Relaxed structures: P6/mmm SrPd5(10-10) on I-42m Cu2ZnSiTe4(001)

6 cells of SrPd5(10-10) on 4 of Cu2ZnSiTe4(001), with [2-423] along [100]; the film is strained by +4.3% and −4.2% in the plane and +0.3% along its normal. The learned potential PET-MAD placed the film on the substrate, for up to three pairs of terminations. DFT then relaxed up to 6 Å on each side of the interface, with the rest of the substrate held and the rest of the film rigid, and the same atoms of each slab alone.

The interface (32 Cu, 90 Pd, 16 Si, 18 Sr, 64 Te and 16 Zn atoms), relaxed in r2SCAN+rVV10:
236
Lattice="-11.9041 0 0 -5.952 -11.9041 0 0 0 48" pbc="T T F"
Cu -14.896 -11.869 6.566
Cu -8.944 -11.869 6.566
Cu -8.944 -5.917 6.566
Cu -2.992 -5.917 6.566
Te -13.102 -10.296 6.702
Te -7.15 -10.296 6.702
Te -10.686 -7.547 6.702
Te -4.734 -7.547 6.702
Te -13.102 -4.344 6.702
Te -7.15 -4.344 6.702
Te -10.686 -1.595 6.702
Te -4.734 -1.595 6.702
Zn -14.882 -8.935 8.203
Zn -8.93 -8.935 8.203
Zn -8.93 -2.983 8.203
Zn -2.978 -2.983 8.203
Si -11.908 -5.953 8.276
Si -5.956 -5.953 8.276
Si -5.956 -0.001 8.276
Si -0.004 -0.001 8.276
Te -16.396 -10.467 9.803
Te -10.444 -10.467 9.803
Te -13.369 -7.39 9.8
Te -7.417 -7.39 9.8
Te -10.444 -4.515 9.803
Te -4.492 -4.515 9.803
Te -7.417 -1.438 9.8
Te -1.465 -1.438 9.8
Cu -11.904 -8.928 11.231
Cu -5.952 -8.928 11.231
Cu -8.928 -5.952 11.231
Cu -2.976 -5.952 11.231
Cu -11.904 -2.976 11.231
Cu -5.952 -2.976 11.231
Cu -8.928 0 11.231
Cu -2.976 0 11.231
Te -13.44 -10.368 12.656
Te -7.488 -10.368 12.656
Te -10.368 -7.488 12.656
Te -4.416 -7.488 12.656
Te -13.44 -4.416 12.656
Te -7.488 -4.416 12.656
Te -10.368 -1.536 12.656
Te -4.416 -1.536 12.656
Si -14.88 -8.928 14.192
Si -8.928 -8.928 14.192
Zn -11.904 -5.952 14.192
Zn -5.952 -5.952 14.192
Si -8.928 -2.976 14.192
Si -2.976 -2.976 14.192
Zn -5.952 0 14.192
Zn 0 0 14.192
Te -16.32 -10.368 15.728
Te -10.368 -10.368 15.728
Te -13.44 -7.488 15.728
Te -7.488 -7.488 15.728
Te -10.368 -4.416 15.728
Te -4.416 -4.416 15.728
Te -7.488 -1.536 15.728
Te -1.536 -1.536 15.728
Cu -11.904 -8.928 17.153
Cu -5.952 -8.928 17.153
Cu -8.928 -5.952 17.153
Cu -2.976 -5.952 17.153
Cu -11.904 -2.976 17.153
Cu -5.952 -2.976 17.153
Cu -8.928 0 17.153
Cu -2.976 0 17.153
Te -13.344 -10.464 18.579
Te -7.392 -10.464 18.579
Te -10.464 -7.392 18.579
Te -4.512 -7.392 18.579
Te -13.344 -4.512 18.579
Te -7.392 -4.512 18.579
Te -10.464 -1.44 18.579
Te -4.512 -1.44 18.579
Zn -14.88 -8.928 20.115
Zn -8.928 -8.928 20.115
Si -11.904 -5.952 20.115
Si -5.952 -5.952 20.115
Zn -8.928 -2.976 20.115
Zn -2.976 -2.976 20.115
Si -5.952 0 20.115
Si 0 0 20.115
Te -16.416 -10.464 21.651
Te -10.464 -10.464 21.651
Te -13.344 -7.392 21.651
Te -7.392 -7.392 21.651
Te -10.464 -4.512 21.651
Te -4.512 -4.512 21.651
Te -7.392 -1.44 21.651
Te -1.44 -1.44 21.651
Cu -11.904 -8.928 23.076
Cu -5.952 -8.928 23.076
Cu -8.928 -5.952 23.076
Cu -2.976 -5.952 23.076
Cu -11.904 -2.976 23.076
Cu -5.952 -2.976 23.076
Cu -8.928 0 23.076
Cu -2.976 0 23.076
Te -7.431 -10.433 24.443
Te -13.406 -10.335 24.433
Te -10.339 -7.497 24.421
Te -13.488 -4.402 24.484
Te -4.423 -1.502 24.47
Te -4.353 -7.558 24.626
Te -10.312 -1.605 24.612
Te -7.589 -4.479 24.655
Zn -12.688 -6.747 25.722
Si -8.341 -8.433 25.763
Zn -11.583 -11.6 25.99
Zn -6.547 -6.627 26.001
Zn -11.915 -0.072 25.999
Si -3.231 -3.167 26.098
Si -14.268 -8.573 26.187
Si -9.205 -3.205 26.444
Te -10.05 -9.723 27.342
Cu -4.572 -7.779 27.304
Te -13.963 -11.879 27.426
Te -11.158 -5.273 27.44
Te -5.83 -3.219 27.413
Te -1.72 -1.545 27.489
Cu -12.731 -8.28 27.974
Te -3.004 -5.514 28.033
Te -5.52 -10.3 28.143
Pd -14.861 -9.592 28.257
Cu -10.684 -2.72 28.32
Pd -8.188 -2.339 28.37
Cu -5.667 -0.799 28.374
Te -8.002 -6.542 28.471
Pd -5.562 -5.614 28.485
Pd -9.226 -11.771 28.692
Pd -10.497 -7.561 28.843
Pd -12.937 -3.799 28.756
Pd -10.031 -0.273 29.396
Pd -6.222 -8.153 29.518
Pd -11.136 -10.145 29.739
Pd -12.945 -6.334 29.702
Pd -15.519 -7.43 29.767
Pd -13.414 -11.496 29.929
Pd -8.57 -9.395 29.872
Pd -7.921 -4.399 29.923
Pd -5.512 -3.193 29.927
Pd -3.035 -2.228 29.858
Pd -12.389 -1.398 29.858
Pd -10.528 -5.12 29.974
Pd -13.305 -8.835 30.517
Pd -6.204 -10.728 30.587
Pd -3.268 -4.795 30.586
Pd -9.928 -2.633 30.73
Pd -5.085 -0.709 30.824
Pd -8.376 -6.871 30.95
Sr -8.61 -11.728 32.136
Sr -15.631 -9.836 32.082
Sr -10.856 -7.786 32.141
Pd -14.175 -6.819 32.104
Sr -5.694 -5.847 32.09
Sr -12.642 -3.77 32.07
Pd -11.137 -0.77 32.123
Pd -12.224 -10.698 32.173
Pd -7.148 -8.815 32.154
Pd -9.214 -4.732 32.224
Pd -4.219 -2.827 32.186
Sr -7.593 -1.828 32.202
Pd -3.201 -4.801 33.628
Pd -6.169 -10.741 33.695
Pd -13.23 -8.765 33.718
Pd -8.214 -6.785 33.679
Pd -10.21 -2.781 33.694
Pd -5.171 -0.798 33.7
Pd -13.405 -11.237 34.486
Pd -10.926 -10.245 34.487
Pd -8.445 -9.253 34.486
Pd -5.966 -8.261 34.487
Pd -15.389 -7.269 34.486
Pd -12.91 -6.277 34.487
Pd -10.429 -5.285 34.486
Pd -7.95 -4.293 34.487
Pd -5.469 -3.301 34.486
Pd -2.99 -2.309 34.487
Pd -12.413 -1.317 34.486
Pd -9.934 -0.325 34.487
Pd -8.696 -11.734 35.283
Pd -15.64 -9.75 35.283
Pd -10.68 -7.766 35.283
Pd -5.72 -5.782 35.283
Pd -12.664 -3.798 35.283
Pd -7.704 -1.814 35.283
Pd -14.645 -11.733 36.809
Sr -6.21 -10.752 36.801
Pd -9.685 -9.749 36.809
Sr -13.154 -8.768 36.801
Pd -4.725 -7.765 36.809
Sr -8.194 -6.784 36.801
Pd -11.669 -5.781 36.809
Sr -3.234 -4.8 36.801
Pd -6.709 -3.797 36.809
Sr -10.178 -2.816 36.801
Pd -1.749 -1.813 36.809
Sr -5.218 -0.832 36.801
Pd -8.693 -11.734 38.312
Pd -15.637 -9.75 38.312
Pd -10.677 -7.766 38.312
Pd -5.717 -5.782 38.312
Pd -12.661 -3.798 38.312
Pd -7.701 -1.814 38.312
Pd -13.405 -11.239 39.144
Pd -10.921 -10.247 39.141
Pd -8.445 -9.255 39.144
Pd -5.961 -8.263 39.141
Pd -15.389 -7.271 39.144
Pd -12.905 -6.279 39.141
Pd -10.429 -5.287 39.144
Pd -7.945 -4.295 39.141
Pd -5.469 -3.303 39.144
Pd -2.985 -2.311 39.141
Pd -12.413 -1.319 39.144
Pd -9.929 -0.327 39.141
Pd -6.209 -10.743 39.934
Pd -13.153 -8.759 39.934
Pd -8.193 -6.775 39.934
Pd -3.233 -4.791 39.934
Pd -10.177 -2.807 39.934
Pd -5.217 -0.823 39.934
Sr -8.688 -11.74 41.336
Sr -15.632 -9.756 41.336
Sr -10.672 -7.772 41.336
Sr -5.712 -5.788 41.336
Sr -12.656 -3.804 41.336
Sr -7.696 -1.82 41.336
Pd -12.161 -10.746 41.468
Pd -7.201 -8.762 41.468
Pd -14.145 -6.778 41.468
Pd -9.185 -4.794 41.468
Pd -4.225 -2.81 41.468
Pd -11.169 -0.826 41.468

The strained slab of P6/mmm SrPd5(10-10) alone (90 Pd and 18 Sr atoms), relaxed in r2SCAN+rVV10:
108
Lattice="-11.9041 0 0 -5.952 -11.9041 0 0 0 25.6" pbc="T T F"
Pd -8.695 -11.739 6.726
Pd -15.639 -9.755 6.726
Pd -10.679 -7.771 6.726
Pd -5.719 -5.787 6.726
Pd -12.663 -3.803 6.726
Pd -7.703 -1.819 6.726
Pd -13.425 -11.243 7.313
Pd -10.911 -10.251 7.312
Pd -8.465 -9.259 7.313
Pd -5.951 -8.267 7.312
Pd -15.409 -7.275 7.313
Pd -12.895 -6.283 7.312
Pd -10.449 -5.291 7.313
Pd -7.935 -4.299 7.312
Pd -5.489 -3.307 7.313
Pd -2.975 -2.315 7.312
Pd -12.433 -1.323 7.313
Pd -9.919 -0.331 7.312
Pd -6.216 -10.747 7.957
Pd -13.16 -8.763 7.957
Pd -8.2 -6.779 7.957
Pd -3.24 -4.795 7.957
Pd -10.184 -2.811 7.957
Pd -5.223 -0.827 7.957
Sr -8.696 -11.738 9.635
Pd -12.167 -10.746 9.609
Sr -15.64 -9.754 9.635
Pd -7.207 -8.762 9.609
Sr -10.68 -7.77 9.635
Pd -14.151 -6.778 9.609
Sr -5.72 -5.786 9.635
Pd -9.191 -4.794 9.609
Sr -12.664 -3.802 9.635
Pd -4.231 -2.81 9.609
Sr -7.704 -1.818 9.635
Pd -11.175 -0.826 9.609
Pd -6.216 -10.746 11.145
Pd -13.16 -8.762 11.145
Pd -8.2 -6.779 11.145
Pd -3.24 -4.795 11.145
Pd -10.184 -2.811 11.145
Pd -5.224 -0.827 11.145
Pd -13.407 -11.243 11.932
Pd -10.928 -10.25 11.933
Pd -8.447 -9.259 11.932
Pd -5.968 -8.266 11.933
Pd -15.391 -7.275 11.932
Pd -12.912 -6.282 11.933
Pd -10.431 -5.291 11.932
Pd -7.952 -4.298 11.933
Pd -5.471 -3.307 11.932
Pd -2.992 -2.314 11.933
Pd -12.415 -1.323 11.932
Pd -9.936 -0.33 11.933
Pd -8.698 -11.739 12.73
Pd -15.643 -9.756 12.73
Pd -10.682 -7.771 12.73
Pd -5.722 -5.787 12.73
Pd -12.666 -3.804 12.73
Pd -7.706 -1.819 12.73
Sr -6.213 -10.757 14.247
Sr -13.157 -8.773 14.247
Sr -8.197 -6.789 14.247
Sr -3.237 -4.805 14.247
Sr -10.181 -2.821 14.247
Sr -5.221 -0.837 14.247
Pd -14.647 -11.739 14.256
Pd -9.687 -9.755 14.256
Pd -4.727 -7.771 14.256
Pd -11.671 -5.787 14.256
Pd -6.711 -3.803 14.256
Pd -1.751 -1.819 14.256
Pd -8.695 -11.739 15.758
Pd -15.639 -9.755 15.758
Pd -10.679 -7.771 15.758
Pd -5.719 -5.787 15.758
Pd -12.663 -3.803 15.758
Pd -7.703 -1.819 15.758
Pd -13.407 -11.244 16.59
Pd -10.923 -10.253 16.587
Pd -8.447 -9.26 16.59
Pd -5.963 -8.269 16.587
Pd -15.391 -7.276 16.59
Pd -12.907 -6.285 16.587
Pd -10.431 -5.292 16.59
Pd -7.947 -4.301 16.587
Pd -5.471 -3.308 16.59
Pd -2.987 -2.317 16.587
Pd -12.415 -1.324 16.59
Pd -9.931 -0.333 16.587
Pd -6.212 -10.748 17.38
Pd -13.155 -8.764 17.38
Pd -8.196 -6.78 17.38
Pd -3.236 -4.796 17.38
Pd -10.179 -2.812 17.38
Pd -5.22 -0.828 17.38
Sr -8.691 -11.745 18.782
Sr -15.635 -9.761 18.782
Sr -10.675 -7.777 18.782
Sr -5.715 -5.793 18.782
Sr -12.659 -3.809 18.782
Sr -7.699 -1.825 18.782
Pd -12.164 -10.752 18.914
Pd -7.204 -8.768 18.914
Pd -14.148 -6.784 18.914
Pd -9.188 -4.8 18.914
Pd -4.228 -2.816 18.914
Pd -11.172 -0.832 18.914

The interface (32 Cu, 90 Pd, 16 Si, 18 Sr, 64 Te and 16 Zn atoms), relaxed in r2SCAN+rVV10:
236
Lattice="-11.9041 0 0 -5.952 -11.9041 0 0 0 50.4" pbc="T T F"
Cu -14.896 -11.869 7.322
Cu -8.944 -11.869 7.322
Cu -8.944 -5.917 7.322
Cu -2.992 -5.917 7.322
Te -13.102 -10.296 7.458
Te -7.15 -10.296 7.458
Te -10.686 -7.547 7.459
Te -4.734 -7.547 7.459
Te -13.102 -4.344 7.458
Te -7.15 -4.344 7.458
Te -10.686 -1.595 7.459
Te -4.734 -1.595 7.459
Zn -14.882 -8.935 8.96
Zn -8.93 -8.935 8.96
Si -11.908 -5.953 9.032
Si -5.956 -5.953 9.032
Zn -8.93 -2.983 8.96
Zn -2.978 -2.983 8.96
Si -5.956 -0.001 9.032
Si -0.004 -0.001 9.032
Te -16.396 -10.467 10.56
Te -10.444 -10.467 10.56
Te -13.369 -7.39 10.557
Te -7.417 -7.39 10.557
Te -10.444 -4.515 10.56
Te -4.492 -4.515 10.56
Te -7.417 -1.438 10.557
Te -1.465 -1.438 10.557
Cu -11.904 -8.928 11.987
Cu -5.952 -8.928 11.987
Cu -8.928 -5.952 11.987
Cu -2.976 -5.952 11.987
Cu -11.904 -2.976 11.987
Cu -5.952 -2.976 11.987
Cu -8.928 0 11.987
Cu -2.976 0 11.987
Te -13.44 -10.368 13.413
Te -7.488 -10.368 13.413
Te -10.368 -7.488 13.413
Te -4.416 -7.488 13.413
Te -13.44 -4.416 13.413
Te -7.488 -4.416 13.413
Te -10.368 -1.536 13.413
Te -4.416 -1.536 13.413
Si -14.88 -8.928 14.949
Si -8.928 -8.928 14.949
Zn -11.904 -5.952 14.949
Zn -5.952 -5.952 14.949
Si -8.928 -2.976 14.949
Si -2.976 -2.976 14.949
Zn -5.952 0 14.949
Zn 0 0 14.949
Te -16.32 -10.368 16.485
Te -10.368 -10.368 16.485
Te -13.44 -7.488 16.485
Te -7.488 -7.488 16.485
Te -10.368 -4.416 16.485
Te -4.416 -4.416 16.485
Te -7.488 -1.536 16.485
Te -1.536 -1.536 16.485
Cu -11.904 -8.928 17.91
Cu -5.952 -8.928 17.91
Cu -8.928 -5.952 17.91
Cu -2.976 -5.952 17.91
Cu -11.904 -2.976 17.91
Cu -5.952 -2.976 17.91
Cu -8.928 0 17.91
Cu -2.976 0 17.91
Te -13.344 -10.464 19.335
Te -7.392 -10.464 19.335
Te -10.464 -7.392 19.335
Te -4.512 -7.392 19.335
Te -13.344 -4.512 19.335
Te -7.392 -4.512 19.335
Te -10.464 -1.44 19.335
Te -4.512 -1.44 19.335
Zn -14.88 -8.928 20.871
Zn -8.928 -8.928 20.871
Si -11.904 -5.952 20.871
Si -5.952 -5.952 20.871
Zn -8.928 -2.976 20.871
Zn -2.976 -2.976 20.871
Si -5.952 0 20.871
Si 0 0 20.871
Te -16.416 -10.464 22.407
Te -10.464 -10.464 22.407
Te -13.344 -7.392 22.407
Te -7.392 -7.392 22.407
Te -10.464 -4.512 22.407
Te -4.512 -4.512 22.407
Te -7.392 -1.44 22.407
Te -1.44 -1.44 22.407
Cu -11.904 -8.928 23.833
Cu -5.952 -8.928 23.833
Cu -8.928 -5.952 23.833
Cu -2.976 -5.952 23.833
Cu -11.904 -2.976 23.833
Cu -5.952 -2.976 23.833
Cu -8.928 0 23.833
Cu -2.976 0 23.833
Te -10.38 -7.5 25.162
Te -4.386 -7.5 25.235
Te -7.567 -4.358 25.17
Te -7.381 -10.444 25.258
Te -13.476 -10.318 25.257
Te -13.52 -4.369 25.258
Te -4.484 -1.46 25.287
Te -10.259 -1.639 25.445
Zn -5.838 -5.758 26.516
Si -8.806 -8.853 26.64
Zn -12.035 -6.039 26.656
Zn -11.844 -11.676 26.796
Si -14.854 -8.871 26.879
Si -3.147 -2.984 26.858
Zn -11.791 -0.057 26.895
Si -8.789 -3.146 27.132
Te -7.561 -7.123 27.964
Te -10.041 -10.264 28.303
Te -10.459 -4.938 28.401
Te -1.6 -1.621 28.401
Te -13.422 -7.393 28.452
Te -4.918 -4.196 28.456
Te -16.104 -10.441 28.603
Cu -5.906 -8.707 28.677
Cu -7.164 -2.78 28.681
Te -7.002 -0.32 29.075
Cu -12.416 -3.829 29.537
Cu -10.93 -8.252 29.6
Pd -11.63 -6.099 30.665
Pd -6.508 -4.255 30.725
Pd -4.668 -8.439 30.823
Sr -4.696 -1.521 30.848
Pd -9.606 -10.204 30.851
Sr -3.067 -5.468 30.91
Pd -1.684 -2.156 30.915
Pd -8.864 -0.262 30.911
Sr -6.428 -11.119 31.028
Sr -13.294 -9.479 31.021
Sr -8.208 -7.141 31.089
Sr -9.867 -3.137 31.055
Pd -10.819 -8.224 32.255
Pd -7.358 -2.167 32.277
Pd -5.596 -6.262 32.357
Pd -12.525 -4.197 32.383
Pd -15.759 -10.288 32.602
Pd -2.722 -0.239 32.651
Pd -12.894 -6.708 33.078
Pd -10.367 -5.765 33.113
Pd -7.882 -4.68 33.104
Pd -10.931 -10.683 33.177
Pd -8.497 -9.603 33.226
Pd -5.977 -8.698 33.2
Pd -15.355 -7.764 33.174
Pd -5.363 -3.781 33.152
Pd -2.887 -2.801 33.219
Pd -13.425 -11.679 33.284
Pd -12.372 -1.741 33.252
Pd -9.872 -0.868 33.294
Pd -13.08 -9.167 34.046
Pd -3.202 -5.27 34.014
Pd -5.16 -1.272 33.989
Pd -6.193 -11.177 34.102
Pd -8.107 -7.151 34.085
Pd -10.242 -3.327 34.088
Pd -12.118 -11.19 35.543
Pd -7.182 -9.19 35.547
Sr -10.628 -8.189 35.504
Pd -14.096 -7.212 35.519
Sr -5.656 -6.228 35.524
Pd -9.139 -5.225 35.523
Sr -12.657 -4.264 35.544
Pd -4.199 -3.26 35.527
Sr -7.654 -2.286 35.479
Sr -15.579 -10.199 35.58
Pd -11.145 -1.278 35.57
Sr -2.727 -0.266 35.607
Pd -6.176 -11.187 37.061
Pd -13.12 -9.203 37.061
Pd -8.16 -7.219 37.061
Pd -3.2 -5.234 37.061
Pd -10.144 -3.251 37.061
Pd -5.184 -1.267 37.061
Pd -13.367 -11.682 37.859
Pd -10.888 -10.69 37.86
Pd -8.407 -9.698 37.859
Pd -5.928 -8.706 37.86
Pd -15.351 -7.714 37.859
Pd -12.872 -6.722 37.86
Pd -10.391 -5.73 37.859
Pd -7.912 -4.738 37.86
Pd -5.431 -3.746 37.859
Pd -2.952 -2.754 37.86
Pd -12.375 -1.762 37.859
Pd -9.896 -0.77 37.86
Pd -15.602 -10.195 38.644
Pd -10.643 -8.211 38.644
Pd -5.682 -6.227 38.644
Pd -12.627 -4.243 38.644
Pd -7.667 -2.259 38.644
Pd -2.706 -0.275 38.644
Sr -6.177 -11.188 40.167
Pd -9.645 -10.193 40.179
Sr -13.121 -9.204 40.167
Pd -4.685 -8.209 40.179
Sr -8.161 -7.22 40.167
Pd -11.629 -6.225 40.179
Sr -3.201 -5.236 40.167
Pd -6.669 -4.241 40.179
Sr -10.145 -3.252 40.167
Pd -1.709 -2.257 40.179
Sr -5.185 -1.268 40.167
Pd -8.653 -0.273 40.179
Pd -15.595 -10.193 41.825
Pd -10.635 -8.209 41.825
Pd -5.675 -6.225 41.825
Pd -12.619 -4.241 41.825
Pd -7.659 -2.257 41.825
Pd -2.699 -0.273 41.825
Pd -13.351 -11.681 42.499
Pd -10.902 -10.69 42.498
Pd -8.391 -9.697 42.499
Pd -5.942 -8.706 42.498
Pd -15.335 -7.713 42.499
Pd -12.886 -6.722 42.498
Pd -10.375 -5.729 42.499
Pd -7.926 -4.738 42.498
Pd -5.415 -3.745 42.499
Pd -2.966 -2.754 42.498
Pd -12.359 -1.761 42.499
Pd -9.91 -0.77 42.498
Pd -6.174 -11.185 43.097
Pd -13.118 -9.201 43.097
Pd -8.158 -7.217 43.097
Pd -3.198 -5.233 43.097
Pd -10.142 -3.249 43.097
Pd -5.182 -1.265 43.097

The strained slab of P6/mmm SrPd5(10-10) alone (90 Pd and 18 Sr atoms), relaxed in r2SCAN+rVV10:
108
Lattice="-11.9041 0 0 -5.952 -11.9041 0 0 0 25.6" pbc="T T F"
Pd -9.64 -10.188 6.674
Pd -4.676 -8.205 6.673
Pd -11.624 -6.223 6.674
Pd -6.665 -4.235 6.674
Pd -1.7 -2.253 6.674
Pd -8.643 -0.268 6.675
Sr -6.171 -11.179 6.841
Sr -13.116 -9.193 6.838
Sr -8.155 -7.211 6.839
Sr -3.186 -5.228 6.841
Sr -10.132 -3.242 6.836
Sr -5.18 -1.259 6.837
Pd -15.594 -10.19 8.213
Pd -10.634 -8.207 8.216
Pd -5.671 -6.222 8.21
Pd -12.607 -4.234 8.213
Pd -7.655 -2.253 8.217
Pd -2.7 -0.272 8.212
Pd -13.361 -11.673 9.012
Pd -10.876 -10.689 9.012
Pd -8.399 -9.691 9.009
Pd -5.917 -8.704 9.01
Pd -15.343 -7.707 9.01
Pd -12.861 -6.717 9.012
Pd -10.382 -5.723 9.009
Pd -7.899 -4.737 9.012
Pd -5.423 -3.739 9.009
Pd -2.939 -2.755 9.011
Pd -12.369 -1.751 9.011
Pd -9.885 -0.769 9.01
Pd -6.165 -11.18 9.871
Pd -13.108 -9.196 9.868
Pd -8.152 -7.215 9.869
Pd -3.193 -5.231 9.871
Pd -10.136 -3.246 9.868
Pd -5.177 -1.263 9.868
Sr -2.697 -0.267 11.35
Pd -12.119 -11.182 11.354
Sr -15.589 -10.191 11.351
Pd -7.159 -9.197 11.353
Sr -10.632 -8.204 11.352
Pd -14.103 -7.214 11.354
Sr -5.674 -6.22 11.35
Pd -9.143 -5.229 11.353
Sr -12.617 -4.235 11.351
Pd -4.183 -3.245 11.353
Sr -7.657 -2.253 11.352
Pd -11.126 -1.262 11.354
Pd -6.169 -11.182 12.877
Pd -13.113 -9.198 12.877
Pd -8.153 -7.215 12.877
Pd -3.193 -5.231 12.877
Pd -10.137 -3.247 12.877
Pd -5.177 -1.262 12.877
Pd -13.359 -11.678 13.675
Pd -10.88 -10.686 13.676
Pd -8.399 -9.694 13.675
Pd -5.92 -8.702 13.676
Pd -15.343 -7.71 13.675
Pd -12.864 -6.718 13.676
Pd -10.383 -5.726 13.675
Pd -7.904 -4.734 13.676
Pd -5.423 -3.742 13.675
Pd -2.944 -2.75 13.676
Pd -12.367 -1.758 13.675
Pd -9.888 -0.766 13.676
Pd -15.595 -10.191 14.46
Pd -10.635 -8.207 14.46
Pd -5.675 -6.223 14.46
Pd -12.619 -4.239 14.46
Pd -7.659 -2.255 14.46
Pd -2.699 -0.271 14.46
Sr -6.169 -11.184 15.983
Pd -9.637 -10.189 15.995
Sr -13.114 -9.2 15.983
Pd -4.677 -8.205 15.995
Sr -8.153 -7.216 15.983
Pd -11.621 -6.221 15.995
Sr -3.193 -5.232 15.983
Pd -6.661 -4.237 15.995
Sr -10.138 -3.248 15.983
Pd -1.701 -2.253 15.995
Sr -5.177 -1.264 15.983
Pd -8.645 -0.269 15.995
Pd -15.588 -10.189 17.641
Pd -10.628 -8.205 17.641
Pd -5.668 -6.221 17.641
Pd -12.612 -4.237 17.641
Pd -7.652 -2.253 17.641
Pd -2.692 -0.269 17.641
Pd -13.344 -11.677 18.315
Pd -10.894 -10.686 18.314
Pd -8.384 -9.693 18.315
Pd -5.934 -8.702 18.314
Pd -15.328 -7.709 18.315
Pd -12.878 -6.718 18.314
Pd -10.368 -5.725 18.315
Pd -7.918 -4.734 18.314
Pd -5.408 -3.741 18.315
Pd -2.958 -2.75 18.314
Pd -12.352 -1.757 18.315
Pd -9.902 -0.766 18.314
Pd -6.167 -11.181 18.913
Pd -13.111 -9.197 18.913
Pd -8.151 -7.213 18.913
Pd -3.191 -5.229 18.913
Pd -10.135 -3.245 18.913
Pd -5.175 -1.261 18.913
